Relaxed structures from a DFT study of MoO(OH)Br2 adsorbed on Si-terminated hexagonal MoSi2(10-11)

They can include metastable forms and reference structures, such as a clean host or a free molecule. Learned potentials proposed many of the starting structures, and made any amorphous part.

A slab (Br2HMo19O2Si42, net moment 0.7 μB), relaxed in rev-vdW-DF2 with the first 27 atoms held:
66
Lattice="10.3614 0 0 -1.1248 10.3002 0 0 0 22.5" pbc="T T F"
Si 4.466 0.665 6
Si 9.451 2.389 6.018
Si 7.545 4.098 6
Si 2.169 5.822 6.018
Si 0.262 7.532 6
Si 5.248 9.255 6.018
Si 1.502 1.751 6.596
Si 4.58 5.184 6.596
Si 7.659 8.617 6.596
Si 7.383 1.099 7.139
Mo 5.476 2.832 7.148
Si 0.1 4.532 7.139
Mo 8.555 6.265 7.148
Si 3.179 7.965 7.139
Mo 1.273 9.699 7.148
Mo 9.818 0.487 7.717
Mo 2.536 3.92 7.717
Mo 5.614 7.354 7.717
Si 3.408 1.566 8.296
Mo 8.417 3.292 8.287
Si 6.487 4.999 8.296
Mo 1.134 6.726 8.287
Si -0.796 8.433 8.296
Mo 4.213 10.159 8.287
Si 0.491 2.657 8.839
Si 3.57 6.09 8.839
Si 6.649 9.524 8.839
Si 1.387 0.369 9.369
Si 6.369 2.127 9.427
Si 4.465 3.797 9.383
Si 9.445 5.511 9.418
Si 7.545 7.23 9.374
Si 2.174 8.964 9.415
Si 8.764 1.464 10.067
Si 1.508 4.911 10.072
Si 4.576 8.337 10.068
Mo 2.386 2.551 10.492
Mo 5.424 5.969 10.479
Si 0.101 7.656 10.495
Si 4.244 0.797 10.56
Si 7.371 4.268 10.573
Mo 8.482 9.377 10.553
Mo 6.671 0.227 11.106
Mo 9.831 3.623 11.168
Mo 2.522 7.066 11.208
Mo 8.344 6.465 11.617
Mo 1.04 9.889 11.603
Mo 5.317 3.056 11.69
Si 0.251 1.241 11.849
Si 3.395 4.707 11.81
Si 6.413 8.116 11.812
Si 0.405 5.85 12.233
Si 7.782 2.563 12.338
Si 3.435 9.281 12.311
Si 8.572 0.207 12.681
Si -0.685 8.357 12.717
Si 6.301 5.181 12.832
Si 4.589 6.847 12.832
Si 2.804 1.557 12.922
Si 1.501 3.493 12.853
O 4.408 2.034 13.352
Mo 6.206 1.321 13.78
O 3.928 9.764 13.98
H 4.495 9.056 14.362
Br 7.053 10.059 14.98
Br 6.734 2.998 15.522

A slab (Br2HMo19O2Si42, net moment 0.5 μB), relaxed in rev-vdW-DF2 with the first 27 atoms held:
66
Lattice="10.3614 0 0 -1.1248 10.3002 0 0 0 22.5" pbc="T T F"
Si 4.466 0.665 6
Si 9.451 2.389 6.018
Si 7.545 4.098 6
Si 2.169 5.822 6.018
Si 0.262 7.532 6
Si 5.248 9.255 6.018
Si 1.502 1.751 6.596
Si 4.58 5.184 6.596
Si 7.659 8.617 6.596
Si 7.383 1.099 7.139
Mo 5.476 2.832 7.148
Si 0.1 4.532 7.139
Mo 8.555 6.265 7.148
Si 3.179 7.965 7.139
Mo 1.273 9.699 7.148
Mo 9.818 0.487 7.717
Mo 2.536 3.92 7.717
Mo 5.614 7.354 7.717
Si 3.408 1.566 8.296
Mo 8.417 3.292 8.287
Si 6.487 4.999 8.296
Mo 1.134 6.726 8.287
Si -0.796 8.433 8.296
Mo 4.213 10.159 8.287
Si 0.491 2.657 8.839
Si 3.57 6.09 8.839
Si 6.649 9.524 8.839
Si 1.387 0.374 9.37
Si 6.362 2.123 9.43
Si 4.467 3.803 9.373
Si 9.438 5.532 9.429
Si 7.545 7.237 9.37
Si 2.159 8.964 9.426
Si 8.751 1.48 10.083
Si 1.49 4.921 10.081
Si 4.578 8.36 10.097
Mo 2.372 2.556 10.494
Mo 5.414 5.992 10.462
Mo 8.486 9.417 10.477
Si 4.253 0.799 10.579
Si 7.347 4.267 10.609
Si 0.059 7.7 10.579
Mo 6.699 0.24 11.153
Mo 9.816 3.631 11.172
Mo 2.509 7.076 11.21
Mo 5.296 3.078 11.641
Mo 8.326 6.48 11.61
Mo 1.01 9.914 11.604
Si 3.388 4.724 11.793
Si 6.451 8.146 11.848
Si 0.209 1.241 11.857
Si 0.372 5.881 12.242
Si 7.762 2.438 12.286
Si 3.405 9.27 12.305
Si 1.487 3.505 12.84
Si 4.614 6.831 12.821
Si 9.352 8.585 12.842
Si 2.829 1.577 12.929
Si 6.318 5.139 12.861
Si 7.598 10.288 12.89
O 4.437 2.061 13.364
Mo 6.23 1.369 13.859
O 3.916 9.812 13.9
H 4.399 9.159 14.454
Br 6.745 3.498 15.178
Br 7.294 0.179 15.816

A slab (Br2HMo19O2Si42), relaxed in rev-vdW-DF2 with the first 27 atoms held:
66
Lattice="10.3614 0 0 -1.1248 10.3002 0 0 0 22.5" pbc="T T F"
Si 4.466 0.665 6
Si 9.451 2.389 6.018
Si 7.545 4.098 6
Si 2.169 5.822 6.018
Si 0.262 7.532 6
Si 5.248 9.255 6.018
Si 1.502 1.751 6.596
Si 4.58 5.184 6.596
Si 7.659 8.617 6.596
Si 7.383 1.099 7.139
Mo 5.476 2.832 7.148
Si 0.1 4.532 7.139
Mo 8.555 6.265 7.148
Si 3.179 7.965 7.139
Mo 1.273 9.699 7.148
Mo 9.818 0.487 7.717
Mo 2.536 3.92 7.717
Mo 5.614 7.354 7.717
Si 3.408 1.566 8.296
Mo 8.417 3.292 8.287
Si 6.487 4.999 8.296
Mo 1.134 6.726 8.287
Si -0.796 8.433 8.296
Mo 4.213 10.159 8.287
Si 0.491 2.657 8.839
Si 3.57 6.09 8.839
Si 6.649 9.524 8.839
Si 1.385 0.374 9.372
Si 6.362 2.124 9.428
Si 4.467 3.803 9.374
Si 9.439 5.532 9.429
Si 7.545 7.237 9.372
Si 2.157 8.963 9.426
Si 8.751 1.482 10.081
Si 1.492 4.921 10.081
Si 4.576 8.36 10.097
Mo 2.374 2.556 10.495
Mo 5.414 5.993 10.462
Mo 8.476 9.421 10.487
Si 4.252 0.798 10.579
Si 7.348 4.27 10.607
Si 0.057 7.701 10.579
Mo 6.695 0.245 11.148
Mo 9.819 3.628 11.171
Mo 2.509 7.076 11.21
Mo 5.302 3.079 11.642
Mo 8.326 6.478 11.61
Mo 1.008 9.912 11.606
Si 3.391 4.722 11.792
Si 6.449 8.144 11.845
Si 0.208 1.24 11.857
Si 0.373 5.88 12.243
Si 7.768 2.442 12.273
Si 3.404 9.266 12.303
Si 1.497 3.504 12.841
Si 4.619 6.827 12.823
Si 9.353 8.579 12.843
Si 2.836 1.572 12.931
Si 6.323 5.135 12.864
Si 7.586 10.289 12.903
O 4.454 2.04 13.363
Mo 6.251 1.355 13.84
O 3.932 9.799 13.893
H 4.4 9.141 14.455
Br 6.772 3.513 15.143
Br 7.227 0.238 15.88

A slab (Br2HMo19O2Si42, net moment 0.5 μB), relaxed in rev-vdW-DF2 with the first 27 atoms held:
66
Lattice="10.3614 0 0 -1.1248 10.3002 0 0 0 22.5" pbc="T T F"
Si 4.466 0.665 6
Si 9.451 2.389 6.018
Si 7.545 4.098 6
Si 2.169 5.822 6.018
Si 0.262 7.532 6
Si 5.248 9.255 6.018
Si 1.502 1.751 6.596
Si 4.58 5.184 6.596
Si 7.659 8.617 6.596
Si 7.383 1.099 7.139
Mo 5.476 2.832 7.148
Si 0.1 4.532 7.139
Mo 8.555 6.265 7.148
Si 3.179 7.965 7.139
Mo 1.273 9.699 7.148
Mo 9.818 0.487 7.717
Mo 2.536 3.92 7.717
Mo 5.614 7.354 7.717
Si 3.408 1.566 8.296
Mo 8.417 3.292 8.287
Si 6.487 4.999 8.296
Mo 1.134 6.726 8.287
Si -0.796 8.433 8.296
Mo 4.213 10.159 8.287
Si 0.491 2.657 8.839
Si 3.57 6.09 8.839
Si 6.649 9.524 8.839
Si 1.387 0.37 9.37
Si 6.363 2.097 9.426
Si 4.466 3.808 9.37
Si 9.441 5.556 9.431
Si 7.546 7.236 9.373
Si 2.155 8.966 9.429
Si 8.782 1.493 10.098
Si 1.469 4.913 10.084
Si 4.569 8.354 10.081
Mo 2.329 2.55 10.475
Mo 5.451 5.99 10.494
Mo 8.493 9.425 10.462
Si 4.263 0.833 10.579
Si 7.332 4.233 10.58
Si 0.065 7.7 10.609
Mo 6.713 0.21 11.21
Mo 9.778 3.674 11.155
Mo 2.533 7.065 11.172
Mo 5.213 3.047 11.603
Mo 8.375 6.512 11.642
Mo 1.044 9.914 11.609
Si 0.294 1.28 11.848
Si 6.466 8.158 11.793
Si 3.288 4.675 11.857
Si 3.451 9.315 12.242
Si 7.607 2.403 12.305
Si 0.479 5.872 12.288
Si 3.195 1.719 12.841
Si 4.564 6.939 12.839
Si 7.692 10.265 12.821
Si 1.444 3.422 12.888
Si 5.904 5.01 12.929
Si 9.396 8.574 12.86
O 7.513 5.497 13.363
O 8.117 2.947 13.901
Mo 9.304 4.806 13.86
H 8.603 2.294 14.453
Br -0.544 6.928 15.186
Br 0.026 3.603 15.8
